Relaxed structures: amorphous Si67Li33 oxide

A learned potential made each cell by melting and quenching, and DFT then relaxed it at 0 K.

A cell of the glass, with its volume free (Li14O61Si27), relaxed in r2SCAN+rVV10:
102
Lattice="10.891 0 0 0 10.891 0 0 0 10.891" pbc="T T T"
Li 3.802 8.553 0.034
Si 6.509 3.289 0.18
O 8.265 8.403 0.162
O 0.6 9.36 0.331
Si 0.779 7.768 0.525
O 2.949 4.853 0.571
Si 5.787 0.515 0.776
O 7.983 3.311 0.822
O 7.125 10.494 0.944
O 0.272 0.976 0.979
O 5.464 3.903 1.224
Si 9.302 4.178 1.167
Si 3.993 4.394 1.692
O 8.897 5.637 1.75
O 4.089 8.163 1.768
O 6.398 6.865 1.931
Li 1.655 1.652 2.051
O 0.833 7.286 2.08
O 5.313 1.04 2.187
Li 9.669 1.072 2.17
O 3.387 2.995 2.335
Li 8.014 9.333 2.319
O 10.006 3.284 2.364
Si 7.731 6.335 2.62
Si 4.899 7.161 2.622
O 4.329 5.575 2.742
Si 4.383 1.932 3.159
O 8.42 7.65 3.323
O 8.884 10.651 3.266
O 0.794 4.958 3.41
Si 0.981 6.587 3.528
O 3.262 0.853 3.648
Si 10.711 3.727 3.782
O 7.355 5.23 3.756
Li 5.496 4.59 4.174
O 5.215 7.608 4.181
O 0.598 2.376 4.313
O 5.193 2.677 4.281
O 2.401 6.772 4.265
O 10.743 7.237 4.499
O 9.608 4.198 4.838
Si 9.21 7.642 4.764
Si 8.669 10.647 4.849
Si 3.098 0.137 5.096
Si 8.17 4.891 5.173
O 1.482 10.834 5.166
O 3.975 9.713 5.281
O 7.299 0.302 5.444
Li 6.744 2.126 5.367
O 9.854 0.656 5.549
Si 0.449 1.178 5.469
O 4.197 5.028 5.469
O 9.026 9.079 5.462
Si 3.043 6.101 5.628
Si 4.842 8.344 5.589
Li 3.981 3.219 5.692
O 8.539 6.447 5.683
O 7.212 3.915 5.924
O 3.519 1.253 6.21
O 3.717 7.408 6.404
O 1.799 5.487 6.487
O 6.069 8.545 6.568
Li 5.696 4.598 6.701
O 0.86 1.73 6.912
Li 6.64 10.299 6.879
Li 7.58 7.46 7.194
O 4.661 3.133 7.544
Si 4.02 1.701 7.723
Li 10.476 8.594 7.695
O 6.641 5.84 7.833
Si 1.149 6.011 7.9
O 1.113 7.598 7.913
Li 2.797 8.373 7.908
O 5.028 0.495 8.178
O 10.605 5.285 8.165
Li 5.224 7.246 8.34
Si 1.116 1.615 8.5
O 8.947 8.056 8.536
O 2.724 1.73 8.719
O 8.619 3.883 8.672
Li 4.679 4.511 8.862
Si 7.451 5.021 8.926
O 4.281 8.897 8.924
O 0.218 2.795 9.081
O 2.034 5.297 9.083
O 0.68 0.228 9.236
Si 10.161 4.084 9.16
Si 5.152 10.163 9.247
O 6.811 9.966 9.301
O 6.335 4.12 9.72
O 4.386 6.208 9.681
O 8.126 6.009 10.029
Si 8.996 7.373 9.968
Si 2.942 5.962 10.246
O 9.291 10.702 10.338
Si 7.914 9.888 10.509
O 10.458 7.07 10.619
O 6.161 1.765 10.715
O 2.197 7.337 10.745
Si 0.016 10.804 10.72
O 10.236 4.347 10.777
O 4.701 10.584 10.786

A cell of the glass, with its volume free (Li12O58Si26), relaxed in r2SCAN+rVV10:
96
Lattice="10.7639 0 0 0 10.7639 0 0 0 10.7639" pbc="T T T"
O 5.182 7.033 0.001
O 9.806 4.967 0.07
O 9.061 2.27 0.441
Li 1.376 5.67 0.617
O 5.171 9.571 0.617
O 5.405 4.485 0.891
O 7.947 8.748 1.013
Si 9.764 3.655 1.085
O 10.176 10.71 1.203
O 0.644 3.413 1.316
O 1.543 9.147 1.561
O 1.79 1.022 1.662
O 3.201 3.348 1.892
Si 0.789 10.517 1.972
Si 1.767 2.577 2.116
Si 4.761 3.748 2.141
O 1.811 6.484 2.242
Si 4.877 9.336 2.174
O 3.825 8.172 2.43
O 5.655 2.408 2.509
O 9.075 3.987 2.461
Si 2.204 7.98 2.532
Si 7.794 9.168 2.52
O 4.426 0.013 2.775
O 8.06 10.752 2.841
Li 7.65 3.021 2.978
O 6.232 8.916 2.994
O 4.869 4.787 3.399
Li 2.845 5.503 3.446
O 8.708 8.243 3.43
O 0.325 10.482 3.53
Si 5.103 1.24 3.555
O 1.506 2.546 3.739
Li 9.806 4.59 4.091
O 6.981 6.348 4.051
O 1.873 8.479 4.057
Si 7.903 0.536 4.362
O 3.967 1.981 4.4
O 6.279 0.759 4.542
O 8.53 2.008 4.548
Si 6.001 5.16 4.557
Si 8.398 7.106 4.557
O 6.945 3.864 4.75
Si 1.179 9.768 4.716
O 9.697 6.275 4.756
Si 2.43 1.796 4.865
Li 5.931 8.244 4.883
O 2.17 0.23 5.178
O 2.681 5.936 5.189
O 8.524 10.316 5.43
Li 0.664 6.677 5.528
Si 7.982 3.033 5.754
O 7.726 7.894 5.843
O 4.395 8.046 5.789
O 5.191 5.513 5.897
O 0.363 9.131 5.94
O 9.291 3.935 6.044
Si 3.873 6.575 6.048
O 2.306 2.673 6.204
Li 2.032 4.639 6.393
Si 7.926 9.337 6.61
O 7.253 2.457 7.009
O 0.535 5.43 6.951
Li 6.092 0.964 7.139
O 6.526 9.901 7.053
O 10.66 0.542 7.266
Li 4.902 9.011 7.315
Si 10.128 4.485 7.369
Si 10.735 9.657 7.455
O 4.587 1.995 7.634
O 3.428 6.442 7.63
Si 3.101 2.464 7.662
O 9.171 9.168 7.664
Li 5.85 3.401 7.884
O 10.676 3.099 8.089
O 2.829 3.958 8.217
Si 0.446 1.612 8.34
O 2.091 1.439 8.435
O 9.048 5.223 8.354
O 1.061 9.197 8.503
Si 3.377 5.352 8.837
Li 2.29 7.728 8.909
Li 2.588 10.22 8.992
O 4.06 8.905 9.075
O 4.976 4.955 9.154
O 6.733 8.643 9.472
O 0.065 1.112 9.808
Si 8.84 5.845 9.826
O 9.072 7.472 9.892
O 2.509 5.977 9.98
O 8.617 10.433 10.001
Si 5.221 8.546 10.103
Si 8.177 8.84 10.178
O 7.314 5.522 10.261
Si 5.731 5.55 10.474
Si 9.573 0.776 10.731

A cell of the glass, with its volume free (Li14O61Si27), relaxed in r2SCAN+rVV10:
102
Lattice="11.0322 0 0 0 11.0322 0 0 0 11.0322" pbc="T T T"
Li 10.618 4.441 0.015
O 7.5 7.878 0.017
O 9.97 8.808 0.011
O 6.12 10.785 0.09
O 5.095 2.597 0.206
Li 1.139 6.209 0.356
Li 7.835 4.553 0.6
O 8.581 0.115 0.674
O 3.89 9.595 0.735
O 0.425 10.941 0.865
O 3.091 7.02 0.959
Si 2.676 8.603 1.095
O 5.691 6.474 1.16
O 3.908 4.589 1.406
O 10.801 5.632 1.485
Si 7.053 7.312 1.463
Si 4.97 3.347 1.615
Si 4.222 6.148 1.732
O 8.234 6.352 1.968
O 6.399 3.943 2.119
Si 8.503 0.545 2.233
O 8.922 3.94 2.205
Si 0.339 0.532 2.368
O 7.389 1.691 2.395
Li 2.27 3.167 2.506
Si 9.584 5.47 2.486
O 6.621 8.459 2.493
O 9.909 1.214 2.595
O 2.247 8.804 2.613
O 1.419 1.617 2.687
O 4.266 2.488 2.787
Si 7.664 3.206 2.953
O 8.247 10.327 3.206
O 4.088 6.374 3.331
O 0.292 10.291 3.401
Si 7.004 9.428 3.749
Si 1.601 9.492 3.948
Li 4.224 0.062 4.119
O 9.776 5.709 4.052
Si 4.042 2.913 4.407
O 5.828 10.211 4.413
Li 1.044 2.157 4.474
O 7.81 3.218 4.528
O 2.51 3.364 4.497
Li 9.557 7.454 4.612
O 4.991 4.271 4.686
O 2.596 10.423 4.727
Si 4.53 5.821 4.786
O 0.979 8.238 4.853
O 7.724 8.397 4.869
Li 9.444 4.131 5.1
O 4.665 1.735 5.244
O 5.665 6.802 5.355
Li 6.408 2.608 5.586
O 10.766 2.772 5.827
Li 1.772 4.469 5.752
O 3.278 5.866 5.838
Li 5.547 0.267 6.042
Si 6.823 7.679 6.033
Li 8.994 1.408 6.068
Si 0.665 8.137 6.434
O 10.155 7.596 6.543
Li 2.674 10.966 6.504
O 7.783 6.641 6.8
O 7.078 1.181 6.918
O 6.342 8.797 7.12
O 0.933 9.575 7.106
O 9.657 10.955 7.123
O 1.492 7.004 7.231
O 4.293 10.477 7.173
Si 0.314 2.592 7.313
Si 3.042 6.541 7.32
O 0.987 1.091 7.506
Si 9.204 6.715 7.549
O 4.002 7.781 7.509
Li 7.93 10.452 7.518
O 1.491 3.712 7.598
O 9.682 5.196 7.735
Si 4.838 9.146 7.772
Si 0.045 10.787 7.785
O 7.7 3.476 8.015
Si 6.917 2.065 8.247
O 10.201 2.766 8.458
O 3.204 5.428 8.463
O 5.362 2.356 8.631
Si 9.111 3.97 8.705
O 9.102 7.506 8.94
Si 2.154 4.285 9.029
O 4.971 9.224 9.396
O 0.11 10.431 9.37
O 8.06 9.857 9.494
O 7.584 1.358 9.56
O 3.028 3.048 9.627
Si 4.328 2.153 9.859
O 3.894 0.595 10.047
O 1.135 4.852 10.081
Si 8.674 8.474 10.142
O 8.939 4.379 10.212
Si 7.565 0.049 10.476
Si 4.684 10.304 10.554
Si 0.232 9.771 10.826
O 1.492 8.737 11.018

A cell of the glass, with its volume free (Li14O61Si27), relaxed in r2SCAN+rVV10:
102
Lattice="10.8517 0 0 0 10.8517 0 0 0 10.8517" pbc="T T T"
Si 9.475 2.773 0.152
O 8.219 3.798 0.155
O 3.038 3.242 0.279
O 3.31 8.854 0.619
O 0.745 9.583 0.658
O 9.151 8.94 0.858
Si 2.25 10.028 0.918
Si 3.444 7.301 1.091
O 6.648 9.319 1.348
Li 1.063 5.179 1.388
O 9.544 1.92 1.51
O 1.239 1.962 1.833
Si 2.636 2.825 1.816
O 1.983 6.906 1.754
O 7.763 6.931 1.889
Si 7.969 8.477 1.873
Li 6.163 6.045 2.112
O 3.896 1.839 2.19
O 4.584 7.085 2.176
O 2.476 10.472 2.44
Si 10.708 1.774 2.671
O 2.386 4.101 2.737
Li 5.159 8.902 2.744
Li 8.891 5.887 2.9
O 10.792 5.892 2.918
Si 3.662 0.531 3.145
Si 1.106 6.97 3.21
O 10.65 0.25 3.287
O 0.494 8.505 3.348
O 8.125 9.126 3.364
Li 3.581 5.811 3.468
O 4.843 10.498 3.636
O 10.406 2.829 3.826
O 7.552 4.984 3.935
Li 0.814 4.437 3.997
O 4.888 4.543 3.982
Si 0.192 9.826 4.178
O 2.772 1.355 4.315
Li 8.698 3.591 4.258
Li 3.527 3.403 4.403
O 2.049 6.598 4.435
Si 6.162 5.129 4.701
Si 8.198 9.506 4.903
O 5.774 6.721 5.023
O 9.802 9.51 5.247
O 7.632 0.141 5.265
O 1.346 10.166 5.323
Si 2.205 0.663 5.646
Li 10.39 2.671 5.689
O 7.408 8.524 5.922
O 0.77 4.263 6.006
Si 6.018 7.718 6.239
O 8.798 3.597 6.254
O 6.248 4.556 6.277
Li 1.697 6.522 6.331
O 1.239 1.702 6.434
O 4.702 8.682 6.364
O 3.563 0.315 6.468
O 3.278 3.372 6.484
Li 10.07 5.056 6.643
O 6.608 2.103 6.71
Si 7.199 0.599 6.751
Si 1.72 3.284 6.834
Li 10.79 9.054 6.835
Si 7.359 3.565 6.923
Li 4.209 4.997 7.031
Li 4.538 2.13 7.097
O 10.75 7.265 7.232
Si 4.485 10.036 7.18
O 5.966 10.649 7.42
O 8.506 0.431 7.696
O 6.163 6.96 7.668
O 2.951 6.374 7.797
O 1.254 3.331 8.421
O 7.353 3.779 8.525
Si 10.099 6.891 8.63
O 3.781 9.976 8.635
O 10.211 5.233 8.731
O 8.516 7.254 8.714
O 3.981 4.436 9.015
Si 6.954 7.123 9.075
O 4.155 1.796 9.155
Si 8.901 0.338 9.269
Si 3.078 5.825 9.267
Si 0.557 4.365 9.436
O 10.03 10.034 9.427
O 9.429 1.791 9.715
O 6.415 8.491 9.746
Si 3.91 0.279 9.773
Si 4.207 3.206 10.037
Si 6.998 4.22 10.031
O 1.653 5.401 9.989
O 6.718 5.822 10.024
O 10.735 7.6 9.962
O 7.636 10.806 10.167
O 3.782 6.56 10.527
O 5.709 3.415 10.613
O 2.587 0.339 10.675
Si 10.371 9.008 10.676
Si 6.469 9.817 10.677
O 5.176 10.758 10.675
O 10.812 3.694 10.794

A cell of the glass, with its volume free (Li12O58Si26), relaxed in r2SCAN+rVV10:
96
Lattice="10.6509 0 0 0 10.6509 0 0 0 10.6509" pbc="T T T"
O 4.504 0.051 0.096
Si 6.795 6.049 0.249
O 9.728 7.038 0.312
O 7.144 7.717 0.28
O 9.141 9.606 0.26
O 6.943 0.398 0.486
O 5.314 5.666 0.618
Li 2.742 8.1 0.715
Li 0.707 9.897 0.715
Si 9.596 2.675 0.784
Si 8.636 8.131 0.791
Li 5.288 8.56 0.76
Si 3.049 0.184 0.907
O 5.405 2.452 0.975
O 1.408 6.553 1.406
O 7.763 5.627 1.482
O 0.068 1.879 1.604
O 2.702 9.554 1.795
O 8.52 3.243 1.882
O 3.402 1.321 2.044
Li 4.54 5.336 2.301
Si 4.541 2.421 2.387
O 8.617 8.345 2.397
Si 8.548 4.739 2.556
O 10.535 10.147 2.591
O 10.102 5.202 2.687
O 5.578 8.702 2.671
Si 0.671 6.236 2.829
Li 6.42 10.346 2.786
O 3.925 3.748 2.943
Si 0.118 1.095 3.036
Si 9.85 8.871 3.318
O 5.492 1.689 3.546
O 0.222 7.649 3.464
Li 2.677 10.587 3.514
O 1.452 1.274 3.799
O 4.198 6.651 3.785
O 9.447 1.537 3.861
O 1.752 5.615 3.865
O 7.893 4.919 4.032
Si 5.359 7.861 3.986
Li 2.433 2.849 4.157
O 7.044 0.103 4.612
O 6.678 7.095 4.557
Si 2.904 6.319 4.748
O 9.315 9.291 4.755
Si 6.337 1.576 4.923
O 7.529 2.635 5.133
Si 7.093 5.682 5.233
Si 9.094 2.159 5.327
O 4.798 8.732 5.261
O 2.414 7.741 5.374
Si 8.243 10.154 5.568
O 5.733 4.924 5.717
O 2.845 10.396 5.697
O 2.459 2.424 5.966
O 10.084 3.116 6.047
O 3.206 5.281 5.965
Si 3.372 8.908 6.001
O 8.93 0.781 6.289
O 5.535 1.558 6.325
O 7.512 9.142 6.546
Li 1.159 3.62 6.556
O 7.868 5.882 6.644
Si 2.374 1.023 6.693
Si 4.566 5.017 6.835
Li 10.412 1.846 7.541
O 1.131 0.559 7.594
O 3.473 8.664 7.605
Si 4.87 2.05 7.726
O 4.582 3.661 7.715
O 3.542 1.164 7.928
O 4.64 6.255 7.914
Si 7.464 8.873 8.111
Si 8.304 6.047 8.204
O 9.644 5.195 8.353
O 8.495 7.662 8.44
O 0.918 3.32 8.479
Si 4.497 7.798 8.542
O 5.95 8.503 8.476
O 7.908 10.277 8.802
Li 1.663 9.842 8.954
Li 1.806 1.74 9.113
O 5.785 1.753 9.065
Si 0.158 4.478 9.231
O 7.265 5.573 9.39
O 1.112 5.754 9.647
Li 3.975 5.745 10.03
O 4.014 7.685 10.043
O 1.193 8.413 10.193
Si 8.296 0.174 10.261
O 9.05 1.602 10.295
O 1.912 0.506 10.488
Si 5.617 1.219 10.59
O 10.148 3.944 10.628
Si 0.674 6.99 10.611
